Relaxed structures: P63/mmc Os(10-10) on P4/nbm BaAl2Te4(100)

10 cells of Os(10-10) on 2 of BaAl2Te4(100), with [0001] along [010]; the film is strained by −1.0% and −1.5% in the plane and +0.8% along its normal. The learned potential PET-MAD placed the film on the substrate, for up to three pairs of terminations. DFT then relaxed up to 6 Å on each side of the interface, with the rest of the substrate held and the rest of the film rigid, and the same atoms of each slab alone.

The interface (Al20Ba10Os100Te40), relaxed in r2SCAN+rVV10:
170
Lattice="0 8.5429 0 -13.4352 0 0 0 0 44.8" pbc="T T F"
Te -11.756 2.79 6.571
Te -5.039 2.79 6.571
Te -8.393 5.761 6.57
Te -1.676 5.761 6.57
Al -6.718 4.273 7.931
Al -0.001 4.273 7.931
Al -10.075 4.275 7.958
Al -3.358 4.275 7.958
Ba -6.72 0 8.18
Ba -0.002 0 8.18
Te -8.398 2.844 9.415
Te -1.681 2.844 9.415
Te -11.755 5.702 9.415
Te -5.037 5.702 9.415
Te -11.742 1.444 10.883
Te -5.024 1.444 10.883
Te -8.409 7.101 10.88
Te -1.692 7.101 10.88
Al -10.076 0 12.305
Al -6.718 0 12.305
Al -3.359 0 12.305
Al 0 0 12.305
Ba -6.718 4.271 12.305
Ba 0 4.271 12.305
Te -8.407 1.436 13.741
Te -1.69 1.436 13.741
Te -11.745 7.107 13.741
Te -5.028 7.107 13.741
Te -11.745 2.836 15.141
Te -5.028 2.836 15.141
Te -8.407 5.707 15.141
Te -1.69 5.707 15.141
Ba -6.718 0 16.576
Ba 0 0 16.576
Al -10.076 4.271 16.576
Al -6.718 4.271 16.576
Al -3.359 4.271 16.576
Al 0 4.271 16.576
Te -8.407 2.836 18.012
Te -1.69 2.836 18.012
Te -11.745 5.707 18.012
Te -5.028 5.707 18.012
Te -11.745 1.436 19.412
Te -5.028 1.436 19.412
Te -8.407 7.107 19.412
Te -1.69 7.107 19.412
Al -10.076 0 20.848
Al -6.718 0 20.848
Al -3.359 0 20.848
Al 0 0 20.848
Ba -6.718 4.271 20.848
Ba 0 4.271 20.848
Te -1.726 1.458 22.222
Te -8.361 1.399 22.302
Te -5.037 7.126 22.279
Te -11.765 7.165 22.289
Te -10.739 3.66 23.941
Te -5.164 3.431 23.985
Te -1.105 4.347 24.435
Ba -12.876 1.14 24.827
Ba -6.16 0.54 25.256
Te -8.007 6.295 25.454
Al -3.311 3.945 25.916
Te -3.984 6.507 25.898
Te -12.048 6.729 25.899
Al -12.426 4.151 26.14
Al -6.556 4.142 26.215
Al -9.464 4.224 26.238
Te -2.479 0.851 26.427
Te -9.521 1.139 26.351
Os -10.754 2.901 28.012
Os -8.007 2.891 27.95
Os -7.982 7.156 28.032
Os -13.397 2.92 28.123
Os -5.339 2.926 28.084
Os -2.656 2.926 28.092
Os -13.381 7.174 28.123
Os -10.726 7.194 28.126
Os -5.327 7.17 28.121
Os -2.639 7.189 28.08
Os -4.031 0.783 28.832
Os -9.373 5.049 28.85
Os -6.693 5.041 28.837
Os -12.083 0.777 28.864
Os -9.354 0.759 28.895
Os -6.668 0.764 28.853
Os -1.278 0.776 28.874
Os -12.052 5.023 28.858
Os -3.972 5.032 28.855
Os -1.301 5.045 28.855
Os -12.056 2.907 30.423
Os -9.368 2.897 30.385
Os -6.687 2.907 30.391
Os -3.995 2.906 30.425
Os -1.306 2.901 30.447
Os -12.048 7.172 30.405
Os -9.346 7.185 30.417
Os -6.687 7.171 30.415
Os -3.99 7.182 30.386
Os -1.303 7.186 30.433
Os -13.384 0.773 31.208
Os -10.707 0.774 31.202
Os -8.013 0.777 31.204
Os -5.337 0.775 31.187
Os -2.648 0.773 31.198
Os -10.7 5.043 31.19
Os -8.027 5.032 31.187
Os -5.329 5.047 31.19
Os -13.397 5.051 31.198
Os -2.649 5.054 31.188
Os -13.395 2.91 32.794
Os -10.705 2.909 32.785
Os -8.021 2.909 32.788
Os -5.335 2.908 32.785
Os -2.651 2.91 32.792
Os -13.395 7.177 32.799
Os -10.703 7.176 32.796
Os -8.02 7.176 32.796
Os -5.333 7.179 32.791
Os -2.648 7.18 32.797
Os -12.051 0.771 33.59
Os -9.364 0.771 33.59
Os -6.677 0.771 33.59
Os -3.99 0.771 33.59
Os -1.303 0.771 33.59
Os -12.051 5.043 33.59
Os -9.364 5.043 33.59
Os -6.677 5.043 33.59
Os -3.99 5.043 33.59
Os -1.303 5.043 33.59
Os -12.051 2.907 35.192
Os -9.364 2.907 35.192
Os -6.677 2.907 35.192
Os -3.99 2.907 35.192
Os -1.303 2.907 35.192
Os -12.051 7.178 35.192
Os -9.364 7.178 35.192
Os -6.677 7.178 35.192
Os -3.99 7.178 35.192
Os -1.303 7.178 35.192
Os -13.393 0.771 35.989
Os -10.705 0.771 35.989
Os -8.018 0.771 35.989
Os -5.331 0.771 35.989
Os -2.644 0.771 35.989
Os -13.393 5.042 35.989
Os -10.705 5.042 35.989
Os -8.018 5.042 35.989
Os -5.331 5.042 35.989
Os -2.644 5.042 35.989
Os -13.392 2.907 37.551
Os -10.705 2.907 37.551
Os -8.018 2.907 37.551
Os -5.331 2.907 37.551
Os -2.644 2.907 37.551
Os -13.392 7.179 37.551
Os -10.705 7.179 37.551
Os -8.018 7.179 37.551
Os -5.331 7.179 37.551
Os -2.644 7.179 37.551
Os -12.046 0.773 38.238
Os -9.359 0.773 38.238
Os -6.672 0.773 38.238
Os -3.985 0.773 38.238
Os -1.298 0.773 38.238
Os -12.046 5.044 38.238
Os -9.359 5.044 38.238
Os -6.672 5.044 38.238
Os -3.985 5.044 38.238
Os -1.298 5.044 38.238

The strained slab of P63/mmc Os(10-10) alone (Os100), relaxed in r2SCAN+rVV10:
100
Lattice="0 8.5429 0 -13.4352 0 0 0 0 24" pbc="T T F"
Os -13.409 2.906 6.931
Os -10.722 2.906 6.931
Os -8.035 2.906 6.931
Os -5.348 2.906 6.931
Os -2.661 2.906 6.931
Os -13.409 7.178 6.931
Os -10.722 7.178 6.931
Os -8.035 7.178 6.931
Os -5.348 7.178 6.931
Os -2.661 7.178 6.931
Os -12.066 0.77 7.631
Os -9.379 0.77 7.631
Os -6.692 0.77 7.631
Os -4.005 0.77 7.631
Os -1.318 0.77 7.631
Os -12.066 5.042 7.631
Os -9.379 5.042 7.631
Os -6.692 5.042 7.631
Os -4.005 5.042 7.631
Os -1.318 5.042 7.631
Os -12.066 2.906 9.214
Os -9.379 2.906 9.214
Os -6.692 2.906 9.214
Os -4.005 2.906 9.214
Os -1.318 2.906 9.214
Os -12.066 7.178 9.214
Os -9.379 7.178 9.214
Os -6.692 7.178 9.214
Os -4.005 7.178 9.214
Os -1.318 7.178 9.214
Os -13.409 0.77 10.012
Os -10.722 0.77 10.012
Os -8.035 0.77 10.012
Os -5.348 0.77 10.012
Os -2.661 0.77 10.012
Os -13.409 5.042 10.012
Os -10.722 5.042 10.012
Os -8.035 5.042 10.012
Os -5.348 5.042 10.012
Os -2.661 5.042 10.012
Os -13.409 2.906 11.596
Os -10.722 2.906 11.596
Os -8.035 2.906 11.596
Os -5.348 2.906 11.596
Os -2.661 2.906 11.596
Os -13.409 7.178 11.596
Os -10.722 7.178 11.596
Os -8.035 7.178 11.596
Os -5.348 7.178 11.596
Os -2.661 7.178 11.596
Os -12.066 0.771 12.396
Os -9.379 0.771 12.396
Os -6.692 0.771 12.396
Os -4.005 0.771 12.396
Os -1.317 0.771 12.396
Os -12.066 5.042 12.396
Os -9.379 5.042 12.396
Os -6.692 5.042 12.396
Os -4.005 5.042 12.396
Os -1.317 5.042 12.396
Os -12.065 2.906 13.998
Os -9.378 2.906 13.998
Os -6.691 2.906 13.998
Os -4.004 2.906 13.998
Os -1.317 2.906 13.998
Os -12.065 7.178 13.998
Os -9.378 7.178 13.998
Os -6.691 7.178 13.998
Os -4.004 7.178 13.998
Os -1.317 7.178 13.998
Os -13.407 0.77 14.794
Os -10.72 0.77 14.794
Os -8.033 0.77 14.794
Os -5.346 0.77 14.794
Os -2.659 0.77 14.794
Os -13.407 5.041 14.794
Os -10.72 5.041 14.794
Os -8.033 5.041 14.794
Os -5.346 5.041 14.794
Os -2.659 5.041 14.794
Os -13.406 2.906 16.357
Os -10.719 2.906 16.357
Os -8.032 2.906 16.357
Os -5.345 2.906 16.357
Os -2.658 2.906 16.357
Os -13.406 7.178 16.357
Os -10.719 7.178 16.357
Os -8.032 7.178 16.357
Os -5.345 7.178 16.357
Os -2.658 7.178 16.357
Os -12.061 0.772 17.044
Os -9.374 0.772 17.044
Os -6.687 0.772 17.044
Os -4 0.772 17.044
Os -1.313 0.772 17.044
Os -12.061 5.043 17.044
Os -9.374 5.043 17.044
Os -6.687 5.043 17.044
Os -4 5.043 17.044
Os -1.313 5.043 17.044
